Relaxed structures: P63mc GaN(0001)A on R-3m YOF(0001)

4 cells of GaN(0001)A on 3 of YOF(0001), with [2-1-10] along [10-10]; the film is strained by +3.0% and +3.0% in the plane and −1.4% along its normal. The learned potential PET-MAD placed the film on the substrate, for up to three pairs of terminations. DFT then relaxed up to 6 Å on each side of the interface, with the rest of the substrate held and the rest of the film rigid, and the same atoms of each slab alone.

The strained slab of P63mc GaN(0001)A alone (36 Ga and 36 N atoms), relaxed in r2SCAN+rVV10:
72
Lattice="0 6.5576 0 -5.6791 -3.2788 0 0 0 35.84" pbc="T T F"
N -0.108 5.601 6.829
Ga -4.952 -2.789 7.898
Ga -1.779 -0.957 7.898
Ga -4.952 0.875 7.898
N -3.894 -0.956 8.31
Ga -2.001 2.322 8.508
N -1.079 0.724 8.73
N -3.846 2.322 8.73
N -1.079 3.92 8.73
Ga -3.894 -0.956 10.409
Ga -1.044 0.665 10.661
Ga -3.916 2.323 10.661
Ga -1.044 3.981 10.661
N -4.827 -2.571 11.185
N -2.029 -0.956 11.185
N -4.827 0.66 11.185
N -2.001 2.323 11.223
Ga -4.841 -2.594 13.152
Ga -2.001 -0.955 13.152
Ga -4.841 0.685 13.152
Ga -2.001 2.324 13.152
N -3.895 -0.955 13.748
N -1.056 0.684 13.748
N -3.895 2.324 13.748
N -1.056 3.963 13.748
Ga -3.894 -0.953 15.708
Ga -1.054 0.687 15.708
Ga -3.894 2.326 15.708
Ga -1.054 3.965 15.708
N -4.84 -2.591 16.301
N -2 -0.952 16.301
N -4.84 0.687 16.301
N -2 2.327 16.301
Ga -4.841 -2.594 18.261
Ga -2.001 -0.955 18.261
Ga -4.841 0.685 18.261
Ga -2.001 2.324 18.261
N -3.895 -0.955 18.856
N -1.056 0.684 18.856
N -3.895 2.324 18.856
N -1.056 3.963 18.856
Ga -3.894 -0.953 20.816
Ga -1.054 0.687 20.816
Ga -3.894 2.326 20.816
Ga -1.054 3.965 20.816
N -4.84 -2.591 21.41
N -2 -0.952 21.41
N -4.84 0.687 21.41
N -2 2.327 21.41
Ga -4.841 -2.594 23.369
Ga -2.001 -0.955 23.369
Ga -4.841 0.685 23.369
Ga -2.001 2.324 23.369
N -3.895 -0.955 23.965
N -1.056 0.684 23.965
N -3.895 2.324 23.965
N -1.056 3.963 23.965
Ga -3.895 -0.955 25.918
Ga -1.072 0.713 25.918
Ga -3.86 2.324 25.918
Ga -1.072 3.934 25.917
N -4.832 -2.578 26.515
N -2.02 -0.955 26.514
N -4.831 0.669 26.514
N -2 2.324 26.485
Ga -4.987 -2.851 28.438
Ga -1.708 -0.958 28.439
Ga -4.983 0.93 28.44
Ga -1.999 2.321 28.502
N -1.068 0.705 28.993
N -3.866 2.321 28.991
N -1.067 3.936 28.991

The interface (18 F, 36 Ga, 36 N, 18 O and 18 Y atoms), relaxed in r2SCAN+rVV10:
126
Lattice="0 6.5576 0 -5.6791 -3.2788 0 0 0 56" pbc="T T F"
F -3.784 -2.182 6.868
F -5.676 1.097 6.868
F -1.891 1.097 6.868
Y -1.893 -1.093 7.93
Y -3.786 2.186 7.93
Y 0 2.185 7.93
O -3.784 0 8.501
O -5.678 3.279 8.501
O -1.892 3.279 8.501
O -1.893 -1.092 10.186
O -3.786 2.186 10.186
O 0.001 2.186 10.186
Y -3.787 0.001 10.749
Y -0.001 0.001 10.749
Y -1.894 3.279 10.749
F -3.786 -2.186 11.808
F -1.893 1.093 11.808
F 0 4.372 11.808
F -3.786 0 13.165
F 0 0 13.165
F -1.893 3.279 13.165
Y -3.786 -2.186 14.211
Y -1.893 1.093 14.211
Y 0 4.372 14.211
O -1.893 -1.093 14.767
O -3.786 2.186 14.767
O 0 2.186 14.767
O -3.786 -2.186 16.483
O -1.893 1.093 16.483
O 0 4.372 16.483
Y -1.893 -1.093 17.039
Y -3.786 2.186 17.039
Y 0 2.186 17.039
F -3.786 0 18.085
F 0 0 18.085
F -1.893 3.279 18.085
F -5.676 -1.091 19.446
F -3.789 2.188 19.445
F -1.893 5.461 19.445
Y -3.758 0.018 20.491
Y -0.03 0.016 20.491
Y -1.892 3.245 20.491
O -1.893 1.093 21.047
O 0 4.372 21.045
O -3.786 -2.186 21.05
O -3.739 0.048 22.748
O -0.066 0.018 22.749
O -1.876 3.214 22.748
Y -0.001 4.372 23.248
Y -3.786 -2.186 23.255
Y -1.894 1.094 23.449
F -5.506 -1.049 24.312
F -3.91 2.314 24.311
F -1.943 5.294 24.31
Ga -4.887 -0.578 26.438
Ga -4.638 2.621 26.438
Ga -1.849 4.509 26.439
N -3.791 -2.187 26.651
N -3.837 0.956 26.695
N -1.05 2.831 26.693
N -0.813 6.039 26.696
Ga -0.924 -0.483 28.626
Ga -3.75 1.033 28.626
Ga -1.024 2.721 28.624
Ga -3.792 -2.188 28.733
N -4.77 -0.572 29.242
N -4.704 2.715 29.242
N -1.904 4.407 29.242
N -1.9 1.09 29.271
Ga -4.739 -0.549 31.209
Ga -1.899 1.091 31.209
Ga -4.739 2.73 31.209
Ga -1.899 4.369 31.209
N -3.793 -2.188 31.805
N -0.954 -0.549 31.805
N -3.793 1.09 31.805
N -0.954 2.73 31.805
Ga -3.792 -2.186 33.765
Ga -0.953 -0.547 33.765
Ga -3.792 1.093 33.765
Ga -0.953 2.732 33.765
N -4.738 -0.546 34.358
N -1.898 1.093 34.358
N -4.738 2.733 34.358
N -1.898 4.372 34.358
Ga -4.739 -0.549 36.318
Ga -1.899 1.091 36.318
Ga -4.739 2.73 36.318
Ga -1.899 4.369 36.318
N -3.793 -2.188 36.913
N -0.954 -0.549 36.913
N -3.793 1.09 36.913
N -0.954 2.73 36.913
Ga -3.792 -2.186 38.874
Ga -0.953 -0.547 38.874
Ga -3.792 1.093 38.874
Ga -0.953 2.732 38.874
N -4.738 -0.546 39.467
N -1.898 1.093 39.467
N -4.738 2.733 39.467
N -1.898 4.372 39.467
Ga -4.739 -0.549 41.426
Ga -1.899 1.091 41.426
Ga -4.739 2.73 41.426
Ga -1.899 4.369 41.426
N -3.793 -2.188 42.022
N -0.954 -0.549 42.022
N -3.793 1.09 42.022
N -0.954 2.73 42.022
Ga -3.795 -2.184 44.014
Ga -0.954 -0.549 43.987
Ga -3.795 1.086 44.014
Ga -0.948 2.73 44.014
N -4.739 -0.549 44.524
N -1.894 1.08 44.533
N -4.751 2.73 44.532
N -1.894 4.379 44.533
Ga -1.922 1.126 46.543
Ga -4.695 2.728 46.542
Ga -1.923 4.329 46.542
Ga -4.741 -0.551 46.583
N -3.797 -2.187 46.92
N -3.797 1.084 46.922
N -0.951 2.727 46.921
N -0.954 6.005 47.101
Ga -0.941 6.009 49.028

The strained slab of P63mc GaN(0001)A alone (36 Ga and 36 N atoms), relaxed in r2SCAN+rVV10:
72
Lattice="0 6.5576 0 -5.6791 -3.2788 0 0 0 35.84" pbc="T T F"
Ga -4.772 -0.499 6.637
Ga -4.769 2.688 6.637
Ga -1.849 4.371 6.637
N -3.796 -2.184 6.852
N -3.841 1.094 6.871
N -0.936 2.769 6.871
N -0.935 5.974 6.871
Ga -0.979 -0.507 8.806
Ga -3.753 1.094 8.807
Ga -0.979 2.695 8.805
Ga -3.796 -2.184 8.926
N -4.741 -0.548 9.425
N -4.741 2.737 9.424
N -1.907 4.373 9.425
N -1.903 1.094 9.454
Ga -4.743 -0.544 11.394
Ga -1.903 1.095 11.394
Ga -4.743 2.735 11.394
Ga -1.903 4.374 11.394
N -3.797 -2.184 11.989
N -0.957 -0.544 11.989
N -3.797 1.095 11.989
N -0.957 2.734 11.989
Ga -3.795 -2.182 13.949
Ga -0.956 -0.542 13.949
Ga -3.795 1.097 13.949
Ga -0.956 2.737 13.949
N -4.741 -0.542 14.543
N -1.902 1.098 14.543
N -4.741 2.737 14.543
N -1.902 4.377 14.543
Ga -4.743 -0.544 16.502
Ga -1.903 1.095 16.502
Ga -4.743 2.735 16.502
Ga -1.903 4.374 16.502
N -3.797 -2.184 17.098
N -0.957 -0.544 17.098
N -3.797 1.095 17.098
N -0.957 2.734 17.098
Ga -3.795 -2.182 19.058
Ga -0.956 -0.542 19.058
Ga -3.795 1.097 19.058
Ga -0.956 2.737 19.058
N -4.741 -0.542 19.651
N -1.902 1.098 19.651
N -4.741 2.737 19.651
N -1.902 4.377 19.651
Ga -4.743 -0.544 21.611
Ga -1.903 1.095 21.611
Ga -4.743 2.735 21.611
Ga -1.903 4.374 21.611
N -3.797 -2.184 22.206
N -0.957 -0.544 22.206
N -3.797 1.095 22.206
N -0.957 2.734 22.206
Ga -3.799 -2.18 24.198
Ga -0.957 -0.544 24.171
Ga -3.799 1.09 24.198
Ga -0.952 2.734 24.198
N -4.743 -0.544 24.708
N -1.897 1.085 24.717
N -4.755 2.734 24.716
N -1.897 4.384 24.717
Ga -1.926 1.131 26.727
Ga -4.698 2.732 26.726
Ga -1.926 4.334 26.726
Ga -4.745 -0.546 26.767
N -3.801 -2.182 27.104
N -3.8 1.088 27.106
N -0.955 2.732 27.105
N -0.957 -0.547 27.285
Ga -0.944 -0.544 29.212
